Relaxed structures from a DFT study of HCHO adsorbed on Si-terminated hexagonal MoSi2(10-11)

They can include metastable forms and reference structures, such as a clean host or a free molecule. Learned potentials proposed many of the starting structures, and made any amorphous part.

A slab (CH2Mo18OSi42), relaxed in rev-vdW-DF2 with the first 27 atoms held:
64
Lattice="10.3614 0 0 -1.1248 10.3002 0 0 0 22.5" pbc="T T F"
Si 4.466 0.665 6
Si 9.451 2.389 6.018
Si 7.545 4.098 6
Si 2.169 5.822 6.018
Si 0.262 7.532 6
Si 5.248 9.255 6.018
Si 1.502 1.751 6.596
Si 4.58 5.184 6.596
Si 7.659 8.617 6.596
Si 7.383 1.099 7.139
Mo 5.476 2.832 7.148
Si 0.1 4.532 7.139
Mo 8.555 6.265 7.148
Si 3.179 7.965 7.139
Mo 1.273 9.699 7.148
Mo 9.818 0.487 7.717
Mo 2.536 3.92 7.717
Mo 5.614 7.354 7.717
Si 3.408 1.566 8.296
Mo 8.417 3.292 8.287
Si 6.487 4.999 8.296
Mo 1.134 6.726 8.287
Si -0.796 8.433 8.296
Mo 4.213 10.159 8.287
Si 0.491 2.657 8.839
Si 3.57 6.09 8.839
Si 6.649 9.524 8.839
Si 1.39 0.374 9.378
Si 6.372 2.106 9.42
Si 4.468 3.801 9.374
Si 9.443 5.551 9.419
Si 7.542 7.241 9.373
Si 2.149 8.952 9.427
Si 8.768 1.47 10.06
Si 1.481 4.914 10.077
Si 4.561 8.34 10.086
Si 4.292 0.816 10.516
Mo 5.418 5.989 10.478
Mo 8.49 9.42 10.479
Mo 2.343 2.538 10.585
Si 7.348 4.281 10.574
Si 0.076 7.702 10.59
Mo 9.742 3.639 11.141
Mo 6.707 0.188 11.171
Mo 2.509 7.037 11.223
Mo 5.279 3.027 11.607
Mo 8.342 6.486 11.604
Mo 1.055 9.899 11.606
Si 0.261 1.24 11.801
Si 3.454 4.721 11.791
Si 6.476 8.144 11.831
Si 7.678 2.411 12.207
Si 3.439 9.339 12.244
Si 0.345 5.845 12.268
Si 1.326 3.565 12.705
Si 8.772 0.008 12.849
Si 3.448 1.586 12.803
Si 6.325 5.148 12.82
Si 4.601 6.88 12.841
Si 9.374 8.6 12.826
O 1.571 3.069 14.268
C 2.688 2.188 14.502
H 2.326 1.313 15.067
H 3.444 2.72 15.101

A slab (CH2Mo18OSi42), relaxed in rev-vdW-DF2 with the first 27 atoms held:
64
Lattice="10.3614 0 0 -1.1248 10.3002 0 0 0 22.5" pbc="T T F"
Si 4.466 0.665 6
Si 9.451 2.389 6.018
Si 7.545 4.098 6
Si 2.169 5.822 6.018
Si 0.262 7.532 6
Si 5.248 9.255 6.018
Si 1.502 1.751 6.596
Si 4.58 5.184 6.596
Si 7.659 8.617 6.596
Si 7.383 1.099 7.139
Mo 5.476 2.832 7.148
Si 0.1 4.532 7.139
Mo 8.555 6.265 7.148
Si 3.179 7.965 7.139
Mo 1.273 9.699 7.148
Mo 9.818 0.487 7.717
Mo 2.536 3.92 7.717
Mo 5.614 7.354 7.717
Si 3.408 1.566 8.296
Mo 8.417 3.292 8.287
Si 6.487 4.999 8.296
Mo 1.134 6.726 8.287
Si -0.796 8.433 8.296
Mo 4.213 10.159 8.287
Si 0.491 2.657 8.839
Si 3.57 6.09 8.839
Si 6.649 9.524 8.839
Si 1.39 0.376 9.372
Si 6.355 2.105 9.422
Si 4.466 3.8 9.379
Si 9.442 5.539 9.425
Si 7.55 7.238 9.364
Si 2.146 8.977 9.43
Si 4.575 8.333 10.046
Si 8.769 1.487 10.073
Si 1.482 4.904 10.076
Mo 2.351 2.546 10.501
Mo 5.417 5.988 10.482
Mo 8.505 9.428 10.476
Si 7.357 4.277 10.586
Si 0.076 7.721 10.575
Si 4.268 0.796 10.651
Mo 6.731 0.202 11.131
Mo 9.783 3.648 11.178
Mo 2.502 7.054 11.159
Mo 5.274 3.06 11.622
Mo 8.33 6.505 11.604
Mo 1.011 9.9 11.611
Si 0.282 1.288 11.815
Si 3.373 4.716 11.821
Si 6.446 8.156 11.82
Si 7.679 2.399 12.216
Si 0.377 5.899 12.228
Si 3.526 9.152 12.284
Si 8.781 0.018 12.82
Si 1.423 3.489 12.826
Si 6.317 5.181 12.833
Si 4.57 6.856 12.836
Si 9.345 8.583 12.834
Si 3.33 2.134 12.973
O 3.009 0.494 13.513
C 3.004 9.96 13.961
H 4.885 0.28 14.469
H 2.591 9.214 14.656

A slab (CH2Mo18OSi42), relaxed in rev-vdW-DF2 with the first 27 atoms held:
64
Lattice="10.3614 0 0 -1.1248 10.3002 0 0 0 22.5" pbc="T T F"
Si 4.466 0.665 6
Si 9.451 2.389 6.018
Si 7.545 4.098 6
Si 2.169 5.822 6.018
Si 0.262 7.532 6
Si 5.248 9.255 6.018
Si 1.502 1.751 6.596
Si 4.58 5.184 6.596
Si 7.659 8.617 6.596
Si 7.383 1.099 7.139
Mo 5.476 2.832 7.148
Si 0.1 4.532 7.139
Mo 8.555 6.265 7.148
Si 3.179 7.965 7.139
Mo 1.273 9.699 7.148
Mo 9.818 0.487 7.717
Mo 2.536 3.92 7.717
Mo 5.614 7.354 7.717
Si 3.408 1.566 8.296
Mo 8.417 3.292 8.287
Si 6.487 4.999 8.296
Mo 1.134 6.726 8.287
Si -0.796 8.433 8.296
Mo 4.213 10.159 8.287
Si 0.491 2.657 8.839
Si 3.57 6.09 8.839
Si 6.649 9.524 8.839
Si 1.384 0.374 9.373
Si 6.352 2.085 9.427
Si 4.468 3.807 9.38
Si 9.448 5.542 9.421
Si 7.541 7.236 9.378
Si 2.161 8.987 9.42
Si 8.767 1.474 10.085
Si 1.482 4.906 10.067
Si 4.561 8.348 10.076
Mo 2.335 2.555 10.478
Si 7.371 4.253 10.505
Mo 8.495 9.422 10.478
Si 4.279 0.835 10.596
Mo 5.413 5.974 10.576
Si 0.061 7.714 10.575
Mo 2.456 7.078 11.135
Mo 6.713 0.181 11.215
Mo 9.792 3.618 11.168
Mo 5.263 3.035 11.611
Mo 8.354 6.464 11.608
Mo 1.058 9.922 11.604
Si 0.319 1.276 11.832
Si 3.356 4.694 11.802
Si 6.486 8.131 11.818
Si 7.653 2.464 12.241
Si 0.395 5.851 12.219
Si 3.433 9.258 12.264
Si 4.403 6.987 12.741
Si 8.785 0 12.83
Si 3.217 1.733 12.827
Si 1.504 3.451 12.84
Si 6.576 4.997 12.827
Si 9.407 8.585 12.82
O 6.018 5.469 14.339
C 4.811 6.22 14.467
H 3.985 5.569 14.807
H 4.96 7.012 15.219

A slab (CH2Mo18OSi42), relaxed in rev-vdW-DF2 with the first 27 atoms held:
64
Lattice="10.3614 0 0 -1.1248 10.3002 0 0 0 22.5" pbc="T T F"
Si 4.466 0.665 6
Si 9.451 2.389 6.018
Si 7.545 4.098 6
Si 2.169 5.822 6.018
Si 0.262 7.532 6
Si 5.248 9.255 6.018
Si 1.502 1.751 6.596
Si 4.58 5.184 6.596
Si 7.659 8.617 6.596
Si 7.383 1.099 7.139
Mo 5.476 2.832 7.148
Si 0.1 4.532 7.139
Mo 8.555 6.265 7.148
Si 3.179 7.965 7.139
Mo 1.273 9.699 7.148
Mo 9.818 0.487 7.717
Mo 2.536 3.92 7.717
Mo 5.614 7.354 7.717
Si 3.408 1.566 8.296
Mo 8.417 3.292 8.287
Si 6.487 4.999 8.296
Mo 1.134 6.726 8.287
Si -0.796 8.433 8.296
Mo 4.213 10.159 8.287
Si 0.491 2.657 8.839
Si 3.57 6.09 8.839
Si 6.649 9.524 8.839
Si 1.388 0.38 9.373
Si 6.356 2.084 9.437
Si 4.471 3.794 9.355
Si 9.434 5.551 9.402
Si 7.546 7.242 9.371
Si 2.153 8.984 9.434
Si 1.482 4.92 10.06
Si 4.552 8.345 10.065
Si 8.767 1.491 10.179
Mo 2.361 2.575 10.452
Mo 5.424 5.975 10.469
Mo 8.495 9.43 10.488
Si 4.278 0.844 10.597
Si 7.355 4.236 10.618
Si 0.066 7.718 10.582
Mo 9.82 3.671 11.106
Mo 6.731 0.156 11.241
Mo 2.498 7.069 11.163
Mo 5.22 3.066 11.591
Mo 8.348 6.461 11.603
Mo 1.021 9.947 11.628
Si 3.387 4.728 11.798
Si 6.4 8.03 11.764
Si 0.326 1.344 11.909
Si 0.398 5.85 12.207
Si 3.445 9.281 12.24
Si 7.507 2.388 12.316
Si 3.207 1.748 12.83
Si 1.49 3.497 12.781
Si 6.273 5.145 12.821
Si 9.383 8.54 12.842
Si 4.526 6.846 12.851
Si 7.531 10.009 12.898
O 9.593 1.184 13.481
C 8.642 2.245 13.866
H 9.209 3.14 14.15
H 8.089 1.856 14.738

A slab (CH2Mo18OSi42), relaxed in rev-vdW-DF2 with the first 27 atoms held:
64
Lattice="10.3614 0 0 -1.1248 10.3002 0 0 0 22.5" pbc="T T F"
Si 4.466 0.665 6
Si 9.451 2.389 6.018
Si 7.545 4.098 6
Si 2.169 5.822 6.018
Si 0.262 7.532 6
Si 5.248 9.255 6.018
Si 1.502 1.751 6.596
Si 4.58 5.184 6.596
Si 7.659 8.617 6.596
Si 7.383 1.099 7.139
Mo 5.476 2.832 7.148
Si 0.1 4.532 7.139
Mo 8.555 6.265 7.148
Si 3.179 7.965 7.139
Mo 1.273 9.699 7.148
Mo 9.818 0.487 7.717
Mo 2.536 3.92 7.717
Mo 5.614 7.354 7.717
Si 3.408 1.566 8.296
Mo 8.417 3.292 8.287
Si 6.487 4.999 8.296
Mo 1.134 6.726 8.287
Si -0.796 8.433 8.296
Mo 4.213 10.159 8.287
Si 0.491 2.657 8.839
Si 3.57 6.09 8.839
Si 6.649 9.524 8.839
Si 7.555 7.241 9.341
Si 1.386 0.369 9.401
Si 6.361 2.087 9.431
Si 4.466 3.799 9.368
Si 9.442 5.525 9.416
Si 2.154 8.991 9.419
Si 4.557 8.351 10.046
Si 8.778 1.485 10.102
Si 1.478 4.924 10.113
Mo 2.33 2.558 10.485
Mo 5.412 5.988 10.479
Mo 8.53 9.411 10.495
Si 4.265 0.827 10.61
Si 7.335 4.247 10.56
Si 0.059 7.666 10.592
Mo 2.536 7.084 11.076
Mo 6.727 0.187 11.178
Mo 9.779 3.647 11.211
Mo 5.242 3.051 11.605
Mo 8.273 6.45 11.554
Mo 1.106 9.894 11.644
Si 6.39 8.116 11.783
Si 0.329 1.277 11.854
Si 3.385 4.735 11.851
Si 7.643 2.447 12.248
Si 3.514 9.231 12.227
Si 0.308 5.949 12.367
Si 8.776 0.068 12.846
Si 3.206 1.754 12.838
Si 1.497 3.492 12.833
Si 6.285 5.133 12.823
Si 4.547 6.874 12.837
Si 8.839 8.367 12.925
O 0.102 8.486 13.545
C 0.637 7.168 13.904
H 1.7 7.304 14.144
H 0.098 6.809 14.798
